Relaxed structures: F-43m AlAs(110) on R-3m Sr3V2O8(01-15)

5 cells of AlAs(110) on 2 of Sr3V2O8(01-15), with [001] along [2-1-10]; the film is strained by +4.6% and −1.6% in the plane and −0.2% along its normal. The learned potential PET-MAD placed the film on the substrate, for up to three pairs of terminations. DFT then relaxed up to 6 Å on each side of the interface, with the rest of the substrate held and the rest of the film rigid, and the same atoms of each slab alone.

The interface (45 Al, 45 As, 96 O, 36 Sr and 24 V atoms), relaxed in r2SCAN+rVV10:
246
Lattice="5.5787 0 0 0 20.9652 0 0 0 50.4" pbc="T T F"
O 5.566 1.2 7.283
O 2.776 11.682 7.283
O 1.436 4.279 7.599
O 4.142 4.297 7.596
O 1.353 14.779 7.596
O 4.225 14.762 7.599
O 2.77 8.901 7.923
O 5.56 19.384 7.923
V 0.001 4.619 8.41
Sr 2.789 6.345 8.409
V 2.791 15.102 8.41
Sr 0 16.828 8.409
V 5.577 0.079 8.486
Sr 2.799 2.402 8.467
V 2.787 10.561 8.486
Sr 0.009 12.885 8.467
O 0.015 6.346 8.686
Sr 0.006 8.785 8.672
O 2.804 16.829 8.686
Sr 2.795 19.268 8.672
O 1.433 0.365 9.424
O 4.162 0.375 9.448
O 4.222 10.848 9.424
O 1.373 10.858 9.448
O 5.571 3.799 9.916
O 2.781 14.281 9.916
O 2.785 5.167 10.47
O 5.574 15.649 10.47
O 1.366 8.046 10.577
O 4.185 8.023 10.55
O 1.395 18.506 10.55
O 4.156 18.529 10.577
O 2.784 2.382 11.019
O 5.574 12.865 11.019
Sr 0.001 1.986 11.511
Sr 5.576 6.054 11.511
V 2.787 8.283 11.497
Sr 2.79 12.469 11.511
Sr 2.786 16.536 11.511
V 5.576 18.765 11.497
V 2.788 3.981 11.675
Sr 5.577 10.318 11.652
V 5.578 14.464 11.675
Sr 2.788 20.801 11.652
O 2.801 9.907 12.058
O 0.012 20.389 12.058
O 1.394 4.191 12.641
O 4.185 4.191 12.641
O 1.395 14.674 12.641
O 4.183 14.674 12.641
O 2.789 7.207 12.796
O 0 17.689 12.796
O 0 8.746 13.464
O 2.789 19.228 13.464
O 1.394 1.278 13.619
O 4.185 1.278 13.619
O 1.395 11.761 13.619
O 4.183 11.761 13.619
O 0 6.046 14.187
O 2.789 16.529 14.187
V 2.789 1.523 14.584
Sr 2.789 5.664 14.647
V 0 12.005 14.584
Sr 0 16.146 14.647
Sr 0 3.517 14.707
Sr 2.789 9.832 14.677
Sr 2.789 14 14.707
Sr 0 20.314 14.677
V 0 7.658 14.769
V 2.789 18.141 14.769
O 2.789 3.135 15.166
O 0 13.618 15.166
O 1.395 7.902 15.734
O 4.183 7.902 15.734
O 1.394 18.385 15.734
O 4.185 18.385 15.734
O 2.789 0.435 15.889
O 0 10.918 15.889
O 0 1.974 16.558
O 2.789 12.457 16.558
O 1.395 4.99 16.712
O 4.183 4.99 16.712
O 1.394 15.472 16.712
O 4.185 15.472 16.712
O 2.789 9.757 17.28
O 0 20.24 17.28
V 0 5.234 17.677
Sr 0 9.375 17.74
V 2.789 15.717 17.677
Sr 2.789 19.857 17.74
Sr 2.789 3.06 17.77
Sr 2.789 7.228 17.8
Sr 0 13.543 17.77
Sr 0 17.711 17.8
V 0 0.887 17.863
V 2.789 11.369 17.863
O 0 6.846 18.26
O 2.789 17.329 18.26
O 1.395 1.131 18.828
O 4.183 1.131 18.828
O 1.394 11.614 18.828
O 4.185 11.614 18.828
O 0 4.146 18.982
O 2.789 14.629 18.982
O 2.789 5.685 19.651
O 4.09 8.717 19.67
O 0 16.168 19.651
O 4.243 19.221 19.665
O 1.325 8.849 20.016
O 1.436 19.302 19.953
O 2.9 2.976 20.349
O 5.527 13.49 20.472
Sr 5.47 2.602 20.778
Sr 5.349 6.692 20.759
V 2.851 8.964 20.82
Sr 2.92 13.089 20.84
V 5.511 19.481 20.767
V 2.679 4.582 20.927
Sr 2.964 17.29 20.872
Sr 2.712 0.476 20.96
Sr 0.089 10.901 21.018
V 0.116 15.123 20.991
O 5.278 0.1 21.439
O 3.151 10.544 21.516
O 1.131 4.684 21.618
O 1.63 15.306 21.751
O 3.066 7.686 21.881
O 5.272 18.251 21.89
O 3.983 4.906 21.981
O 4.414 15.471 22.095
O 1.472 2.041 22.75
O 2.131 19.941 22.845
O 0.884 9.55 22.997
O 1.574 12.64 22.982
O 0.307 6.77 23.2
O 4.422 12.602 23.396
O 4.103 2.126 23.547
O 2.517 17.321 23.644
Sr 5.474 4.262 23.796
V 0.204 8.308 23.94
Sr 0.115 0.265 23.992
V 2.5 2.546 24.037
Sr 2.979 14.771 24.034
Sr 5.568 17.122 23.958
O 2.414 4.204 24.134
Sr 2.863 6.584 24.096
V 0.351 12.917 24.136
V 2.639 18.979 24.149
O 4.17 8.622 24.183
Sr 2.847 10.677 24.211
O 4.251 19.297 24.388
O 0.525 14.579 24.534
O 1.478 2.1 25.422
O 1.147 7.976 25.408
O 0.852 11.75 25.378
O 1.395 19.318 25.386
As 4.804 5.109 26.653
As 4.585 0.655 26.823
As 4.49 17.45 26.84
Al 0.532 2.589 26.909
As 4.194 13.427 26.862
Al 0.412 19.511 26.928
Al 0.304 7.454 26.962
As 4.352 9.414 26.967
Al 0.102 11.444 27.023
Al 5.495 15.363 27.454
Al 3.328 5.053 28.684
As 1.968 2.915 28.843
As 1.869 7.144 28.837
Al 3.278 0.769 28.854
As 1.682 11.329 28.916
Al 3.167 17.567 28.906
As 1.861 19.653 28.891
Al 3.121 9.288 28.985
Al 3.047 13.349 28.991
As 1.786 15.473 28.961
Al 0.446 2.933 30.831
As 4.61 5.008 30.826
As 4.648 0.821 30.892
Al 0.418 7.083 30.853
As 4.61 9.189 30.93
Al 0.331 11.296 30.937
As 4.581 13.403 30.905
As 4.601 17.592 30.897
Al 0.404 19.686 30.882
Al 0.341 15.5 30.956
Al 3.18 0.817 32.888
As 1.821 2.914 32.887
Al 3.18 5.011 32.888
As 1.821 7.107 32.887
Al 3.18 9.204 32.888
As 1.821 11.3 32.887
Al 3.18 13.396 32.888
As 1.821 15.493 32.887
Al 3.18 17.59 32.888
As 1.821 19.686 32.887
As 4.61 0.818 34.887
Al 0.391 2.914 34.888
As 4.61 5.011 34.887
Al 0.391 7.107 34.888
As 4.61 9.204 34.887
Al 0.391 11.3 34.888
As 4.61 13.397 34.887
Al 0.391 15.493 34.888
As 4.61 17.59 34.887
Al 0.391 19.686 34.888
Al 3.18 0.817 36.888
As 1.821 2.914 36.888
Al 3.18 5.011 36.888
As 1.821 7.107 36.888
Al 3.18 9.204 36.888
As 1.821 11.3 36.888
Al 3.18 13.396 36.888
As 1.821 15.493 36.888
Al 3.18 17.59 36.888
As 1.821 19.686 36.888
As 4.584 0.82 38.905
Al 0.379 2.916 38.869
As 4.584 5.013 38.905
Al 0.379 7.109 38.869
As 4.584 9.206 38.905
Al 0.379 11.302 38.869
As 4.584 13.399 38.905
Al 0.379 15.495 38.869
As 4.584 17.592 38.905
Al 0.379 19.689 38.869
As 1.832 2.912 40.874
As 1.832 7.105 40.874
As 1.832 11.298 40.874
As 1.832 15.491 40.874
As 1.832 19.684 40.874
Al 3.191 0.815 40.971
Al 3.191 5.008 40.971
Al 3.191 9.201 40.971
Al 3.191 13.394 40.971
Al 3.191 17.587 40.971
Al 5.551 2.917 42.433
Al 5.551 7.11 42.433
Al 5.551 11.303 42.433
Al 5.551 15.496 42.433
Al 5.551 19.689 42.433
As 4.442 0.816 43.082
As 4.442 5.009 43.082
As 4.442 9.202 43.082
As 4.442 13.395 43.082
As 4.442 17.588 43.082

The strained slab of F-43m AlAs(110) alone (45 Al and 45 As atoms), relaxed in r2SCAN+rVV10:
90
Lattice="5.5787 0 0 0 20.9652 0 0 0 30.24" pbc="T T F"
As 4.46 0.814 6.929
As 4.46 5.009 6.929
As 4.46 9.203 6.929
As 4.46 13.396 6.929
As 4.46 17.586 6.929
Al 5.57 2.916 7.578
Al 5.57 7.11 7.577
Al 5.571 11.303 7.576
Al 5.572 15.495 7.574
Al 5.57 19.687 7.577
Al 3.212 0.813 9.04
Al 3.212 5.007 9.04
Al 3.212 9.2 9.04
Al 3.212 13.393 9.039
Al 3.212 17.586 9.039
As 1.852 2.91 9.135
As 1.852 7.104 9.134
As 1.851 11.297 9.134
As 1.851 15.49 9.133
As 1.852 19.682 9.135
As 4.609 0.818 11.103
Al 0.401 2.915 11.137
As 4.609 5.012 11.103
Al 0.401 7.108 11.137
As 4.609 9.205 11.103
Al 0.401 11.301 11.137
As 4.609 13.398 11.103
Al 0.401 15.494 11.137
As 4.609 17.59 11.103
Al 0.401 19.687 11.137
Al 3.202 0.816 13.117
As 1.843 2.913 13.117
Al 3.202 5.009 13.117
As 1.843 7.106 13.117
Al 3.202 9.202 13.117
As 1.843 11.299 13.117
Al 3.202 13.395 13.117
As 1.843 15.492 13.117
Al 3.202 17.588 13.117
As 1.843 19.685 13.117
As 4.632 0.816 15.117
Al 0.413 2.913 15.117
As 4.632 5.009 15.117
Al 0.413 7.106 15.117
As 4.632 9.202 15.117
Al 0.413 11.299 15.117
As 4.632 13.396 15.117
Al 0.413 15.492 15.117
As 4.632 17.588 15.117
Al 0.413 19.685 15.117
Al 3.202 0.816 17.118
As 1.843 2.913 17.117
Al 3.202 5.009 17.118
As 1.843 7.106 17.117
Al 3.202 9.202 17.118
As 1.843 11.299 17.117
Al 3.202 13.395 17.118
As 1.843 15.492 17.117
Al 3.202 17.588 17.118
As 1.843 19.685 17.117
As 4.606 0.818 19.134
Al 0.401 2.915 19.098
As 4.606 5.011 19.134
Al 0.401 7.108 19.098
As 4.606 9.205 19.134
Al 0.401 11.301 19.098
As 4.606 13.398 19.134
Al 0.401 15.494 19.098
As 4.606 17.591 19.134
Al 0.401 19.687 19.098
As 1.854 2.91 21.103
As 1.854 7.103 21.103
As 1.854 11.297 21.103
As 1.854 15.49 21.103
As 1.854 19.683 21.103
Al 3.213 0.814 21.2
Al 3.213 5.007 21.2
Al 3.213 9.2 21.2
Al 3.213 13.393 21.2
Al 3.213 17.586 21.2
Al 5.573 2.916 22.663
Al 5.573 7.109 22.663
Al 5.573 11.302 22.663
Al 5.573 15.495 22.663
Al 5.573 19.688 22.663
As 4.464 0.815 23.312
As 4.464 5.008 23.312
As 4.464 9.201 23.312
As 4.464 13.394 23.312
As 4.464 17.587 23.312
